Relaxed structures from a DFT study of the reaction GaCH3(g) → GaCH3* (adsorption of a growth species) on clean GaSb(110)

They can include metastable forms and reference structures, such as a clean host or a free molecule. Learned potentials proposed many of the starting structures, and made any amorphous part.

A slab (Ga30H12Sb30), relaxed in r2SCAN+rVV10 with the first 24 atoms held:
72
Lattice="12.9505 0 0 0 12.2098 0 0 0 27.5" pbc="T T F"
H 2.158 3.586 6
H 6.475 3.586 6
H 10.792 3.586 6
H 2.158 9.691 6
H 6.475 9.691 6
H 10.792 9.691 6
H 0 0.906 6.122
H 4.317 0.906 6.122
H 8.634 0.906 6.122
H 0 7.011 6.122
H 4.317 7.011 6.122
H 8.634 7.011 6.122
Ga 0 0 7.404
Ga 4.317 0 7.404
Ga 8.634 0 7.404
Sb 2.158 4.579 7.404
Sb 6.475 4.579 7.404
Sb 10.792 4.579 7.404
Ga 0 6.105 7.404
Ga 4.317 6.105 7.404
Ga 8.634 6.105 7.404
Sb 2.158 10.684 7.404
Sb 6.475 10.684 7.404
Sb 10.792 10.684 7.404
Ga 2.158 2.973 9.519
Ga 6.475 2.973 9.518
Ga 10.792 2.973 9.519
Ga 2.158 9.078 9.518
Ga 6.475 9.078 9.518
Ga 10.792 9.078 9.518
Sb 0 1.447 9.574
Sb 4.317 1.447 9.574
Sb 8.633 1.447 9.574
Sb 0 7.552 9.574
Sb 4.317 7.552 9.574
Sb 8.633 7.552 9.574
Sb 2.158 4.478 11.707
Sb 6.475 4.479 11.707
Sb 10.792 4.478 11.707
Ga 0 6.012 11.703
Ga 4.317 6.012 11.704
Ga 8.634 6.012 11.703
Sb 2.158 10.583 11.707
Sb 6.475 10.583 11.707
Sb 10.792 10.583 11.707
Ga 0 12.117 11.704
Ga 4.317 12.117 11.704
Ga 8.634 12.117 11.703
Sb 0 1.462 13.848
Sb 4.317 1.462 13.848
Sb 8.633 1.462 13.848
Sb 0 7.567 13.848
Sb 4.317 7.567 13.848
Sb 8.633 7.567 13.848
Ga 2.158 3.003 13.931
Ga 6.475 3.003 13.931
Ga 10.792 3.003 13.931
Ga 2.158 9.108 13.931
Ga 6.475 9.108 13.931
Ga 10.792 9.108 13.931
Ga 0.001 5.566 15.53
Ga 4.317 5.566 15.53
Ga 8.634 5.566 15.53
Ga 0 11.671 15.53
Ga 4.317 11.671 15.529
Ga 8.634 11.671 15.53
Sb 2.159 4.275 16.282
Sb 6.476 4.274 16.283
Sb 10.792 4.275 16.282
Sb 2.159 10.379 16.282
Sb 6.475 10.38 16.282
Sb 10.792 10.379 16.283

A slab (CGa31H15Sb30), relaxed in r2SCAN+rVV10 with the first 24 atoms held:
77
Lattice="12.9505 0 0 0 12.2098 0 0 0 27.5" pbc="T T F"
H 2.158 3.586 6
H 6.475 3.586 6
H 10.792 3.586 6
H 2.158 9.691 6
H 6.475 9.691 6
H 10.792 9.691 6
H 0 0.906 6.122
H 4.317 0.906 6.122
H 8.634 0.906 6.122
H 0 7.011 6.122
H 4.317 7.011 6.122
H 8.634 7.011 6.122
Ga 0 0 7.404
Ga 4.317 0 7.404
Ga 8.634 0 7.404
Sb 2.158 4.579 7.404
Sb 6.475 4.579 7.404
Sb 10.792 4.579 7.404
Ga 0 6.105 7.404
Ga 4.317 6.105 7.404
Ga 8.634 6.105 7.404
Sb 2.158 10.684 7.404
Sb 6.475 10.684 7.404
Sb 10.792 10.684 7.404
Ga 2.171 2.967 9.517
Ga 6.475 2.98 9.524
Ga 10.779 2.967 9.518
Ga 2.16 9.071 9.509
Ga 6.475 9.09 9.532
Ga 10.789 9.071 9.51
Sb 4.326 1.448 9.577
Sb 8.624 1.448 9.577
Sb 0 1.462 9.566
Sb 0 7.547 9.559
Sb 4.326 7.544 9.587
Sb 8.624 7.544 9.587
Ga -0.001 5.942 11.626
Sb 2.176 4.45 11.715
Sb 10.772 4.45 11.716
Ga 4.33 5.986 11.711
Ga 8.619 5.987 11.713
Sb 2.16 10.622 11.667
Sb 6.476 10.616 11.723
Sb 10.79 10.621 11.669
Ga -0.001 12.16 11.71
Ga 4.312 12.151 11.731
Ga 8.639 12.151 11.733
Sb 6.475 4.422 11.754
Sb 0 7.486 13.706
Sb 4.307 7.556 13.842
Sb 8.644 7.557 13.844
Ga 2.108 9.047 13.784
Ga 10.843 9.049 13.789
Sb 4.252 1.437 13.938
Sb 8.697 1.439 13.939
Sb -0.001 1.549 13.852
Ga 6.475 9.073 13.893
Ga 6.475 2.925 14.006
Ga 2.147 3.119 14.046
Ga 10.803 3.122 14.049
Ga 12.945 11.726 15.46
Ga 4.301 5.584 15.572
Ga 8.653 5.585 15.574
Ga 4.323 11.571 15.573
Ga 8.625 11.573 15.572
Ga 0.005 6.187 15.973
Sb 2.042 10.276 16.172
Sb 10.9 10.277 16.178
Sb 6.477 4.296 16.296
Sb 2.067 4.475 16.347
Sb 10.889 4.48 16.35
Sb 6.474 10.254 16.313
Ga 0.023 8.239 17.422
C 0.016 8.924 19.268
H 12.949 10.012 19.297
H 12.087 8.537 19.787
H 0.913 8.568 19.779

A slab (CGa31H15Sb30), relaxed in r2SCAN+rVV10 with the first 24 atoms held:
77
Lattice="12.9505 0 0 0 12.2098 0 0 0 27.5" pbc="T T F"
H 2.158 3.586 6
H 6.475 3.586 6
H 10.792 3.586 6
H 2.158 9.691 6
H 6.475 9.691 6
H 10.792 9.691 6
H 0 0.906 6.122
H 4.317 0.906 6.122
H 8.634 0.906 6.122
H 0 7.011 6.122
H 4.317 7.011 6.122
H 8.634 7.011 6.122
Ga 0 0 7.404
Ga 4.317 0 7.404
Ga 8.634 0 7.404
Sb 2.158 4.579 7.404
Sb 6.475 4.579 7.404
Sb 10.792 4.579 7.404
Ga 0 6.105 7.404
Ga 4.317 6.105 7.404
Ga 8.634 6.105 7.404
Sb 2.158 10.684 7.404
Sb 6.475 10.684 7.404
Sb 10.792 10.684 7.404
Ga 2.159 2.98 9.524
Ga 6.462 2.967 9.518
Ga 10.805 2.967 9.517
Ga 2.159 9.09 9.531
Ga 6.473 9.071 9.511
Ga 10.794 9.071 9.509
Sb 0.01 1.449 9.577
Sb 4.307 1.448 9.577
Sb 8.633 1.462 9.566
Sb 0.009 7.545 9.587
Sb 4.307 7.544 9.587
Sb 8.633 7.547 9.559
Ga 8.631 5.942 11.625
Sb 6.456 4.45 11.717
Sb 10.809 4.45 11.716
Ga 0.013 5.986 11.711
Ga 4.303 5.986 11.711
Sb 2.16 10.616 11.723
Sb 6.473 10.62 11.671
Sb 10.794 10.623 11.666
Ga 4.324 12.153 11.733
Ga 8.633 12.159 11.711
Ga 12.947 12.15 11.731
Sb 2.157 4.422 11.753
Sb 8.633 7.487 13.705
Sb 4.327 7.557 13.842
Sb 12.942 7.556 13.842
Ga 6.525 9.049 13.793
Ga 10.743 9.046 13.78
Sb 4.38 1.441 13.938
Sb 12.886 1.436 13.938
Sb 8.632 1.546 13.855
Ga 2.159 9.075 13.892
Ga 2.157 2.926 14.005
Ga 10.781 3.116 14.046
Ga 6.487 3.122 14.051
Ga 8.619 11.719 15.458
Ga 4.34 5.587 15.574
Ga 12.939 5.584 15.571
Ga 0.006 11.571 15.573
Ga 4.309 11.575 15.569
Ga 8.647 6.184 15.966
Sb 6.577 10.274 16.184
Sb 10.671 10.274 16.166
Sb 2.164 4.296 16.295
Sb 10.707 4.472 16.346
Sb 2.158 10.256 16.311
Sb 6.575 4.484 16.352
Ga 8.702 8.214 17.441
C 8.688 8.836 19.313
H 7.808 9.446 19.511
H 9.581 9.418 19.536
H 8.664 7.958 19.962
